Relaxed structures: GaGeTe on MoO3

In the stack, the two sheets are strained by up to about 3% to share a cell.

The stack (Ga24Ge24Mo24O72Te24), relaxed in r2SCAN+rVV10:
168
Lattice="12.1603 0 0 4.2347 14.0088 0 0 0 31.5799" pbc="T T F"
O 0.396 0.834 6.992
O 8.854 2.002 6.994
O 5.153 3.17 6.994
O 1.456 4.337 6.991
O 9.912 5.505 6.994
O 6.212 6.672 6.994
O 2.515 7.84 6.992
O 10.971 9.007 6.994
O 7.27 10.174 6.994
O 3.573 11.341 6.992
O 12.03 12.509 6.994
O 8.329 13.676 6.994
Mo 0.518 0.796 8.658
Mo 8.978 1.965 8.66
Mo 5.278 3.133 8.66
Mo 1.578 4.3 8.657
Mo 10.037 5.468 8.66
Mo 6.336 6.635 8.66
Mo 2.637 7.803 8.658
Mo 11.096 8.971 8.66
Mo 7.394 10.136 8.66
Mo 3.694 11.303 8.658
Mo 12.154 12.472 8.66
Mo 8.453 13.638 8.66
O 2.189 0.27 8.895
O 10.65 1.438 8.895
O 6.948 2.606 8.895
O 3.248 3.773 8.896
O 11.708 4.94 8.894
O 8.006 6.108 8.895
O 4.307 7.275 8.896
O 12.767 8.443 8.894
O 9.065 9.61 8.895
O 5.365 10.777 8.897
O 13.826 11.945 8.895
O 10.124 13.112 8.894
O 8.198 0.291 9.229
O 4.497 1.458 9.229
O 0.797 2.625 9.227
O 9.256 3.793 9.229
O 5.555 4.961 9.228
O 1.856 6.129 9.225
O 10.315 7.296 9.227
O 6.613 8.462 9.229
O 2.914 9.63 9.227
O 11.374 10.798 9.228
O 7.672 11.964 9.229
O 3.973 13.131 9.228
O 12.42 0.877 11.064
O 8.721 2.046 11.073
O 5.021 3.213 11.068
O 13.479 4.382 11.059
O 9.779 5.549 11.069
O 6.078 6.715 11.073
O 14.538 7.884 11.068
O 10.838 9.051 11.07
O 7.136 10.216 11.071
O 15.596 11.384 11.072
O 11.898 12.552 11.073
O 8.196 13.717 11.065
O 6.273 0.897 11.393
O 2.57 2.065 11.387
O 11.025 3.234 11.388
O 7.328 4.4 11.395
O 3.627 5.569 11.391
O 12.083 6.737 11.383
O 8.385 7.902 11.392
O 4.686 9.07 11.398
O 13.145 10.238 11.392
O 9.447 11.403 11.391
O 5.747 12.571 11.395
O 14.205 13.739 11.396
Mo 7.94 0.371 11.62
Mo 4.237 1.537 11.606
Mo 12.695 2.708 11.594
Mo 8.996 3.876 11.615
Mo 5.294 5.041 11.614
Mo 13.751 6.212 11.601
Mo 10.054 7.379 11.613
Mo 6.355 8.543 11.62
Mo 14.813 9.712 11.617
Mo 11.115 10.879 11.618
Mo 7.416 12.044 11.612
Mo 15.875 13.213 11.612
O 8.071 0.333 13.296
O 4.371 1.474 13.28
O 12.844 2.673 13.266
O 9.135 3.848 13.29
O 5.418 4.988 13.29
O 13.871 6.17 13.276
O 10.186 7.353 13.289
O 6.487 8.501 13.296
O 14.936 9.672 13.293
O 11.241 10.842 13.294
O 7.558 11.994 13.287
O 16.019 13.179 13.286
Te 4.398 2.517 16.427
Te 8.452 2.498 16.415
Te 12.502 2.5 16.446
Te 2.429 6.007 16.438
Te 6.483 6.011 16.411
Te 10.532 5.994 16.411
Te 4.497 9.51 16.407
Te 8.55 9.507 16.391
Te 12.598 9.506 16.402
Te 6.557 13.017 16.408
Te 10.611 13.013 16.399
Te 14.662 13.009 16.415
Ga 0.311 0.156 17.665
Ga 4.356 0.168 17.657
Ga 8.411 0.163 17.66
Ga 2.376 3.672 17.672
Ga 6.436 3.672 17.662
Ga 10.484 3.667 17.666
Ga 4.46 7.172 17.664
Ga 8.514 7.171 17.655
Ga 12.552 7.175 17.66
Ga 6.533 10.668 17.653
Ga 10.57 10.674 17.653
Ga 14.632 10.667 17.657
Ge 0.308 0.17 20.098
Ge 4.369 0.168 20.095
Ge 8.421 0.166 20.095
Ge 2.386 3.67 20.104
Ge 6.443 3.67 20.098
Ge 10.486 3.674 20.099
Ge 4.463 7.173 20.099
Ge 8.509 7.177 20.093
Ge 12.565 7.174 20.097
Ge 6.527 10.679 20.092
Ge 10.585 10.676 20.092
Ge 14.639 10.673 20.094
Ge 2.348 1.331 20.887
Ge 6.404 1.332 20.89
Ge 10.451 1.337 20.888
Ge 4.423 4.835 20.889
Ge 8.471 4.842 20.89
Ge 12.526 4.835 20.887
Ge 6.491 8.343 20.89
Ge 10.546 8.338 20.889
Ge 14.602 8.336 20.889
Ge 4.508 11.843 20.889
Ge 8.565 11.839 20.888
Ge 12.62 11.838 20.89
Ga 2.362 1.336 23.32
Ga 6.399 1.345 23.321
Ga 10.462 1.341 23.321
Ga 4.418 4.848 23.321
Ga 8.481 4.844 23.321
Ga 12.54 4.839 23.321
Ga 6.501 8.347 23.321
Ga 10.559 8.342 23.32
Ga 14.597 8.351 23.321
Ga 4.519 11.848 23.321
Ga 8.578 11.843 23.32
Ga 12.615 11.852 23.321
Te 4.384 2.509 24.581
Te 8.438 2.506 24.577
Te 12.496 2.503 24.576
Te 2.403 6.011 24.58
Te 6.457 6.008 24.577
Te 10.515 6.006 24.578
Te 4.476 9.509 24.578
Te 8.534 9.508 24.58
Te 12.581 9.513 24.583
Te 6.553 13.009 24.579
Te 10.6 13.016 24.583
Te 14.655 13.011 24.577
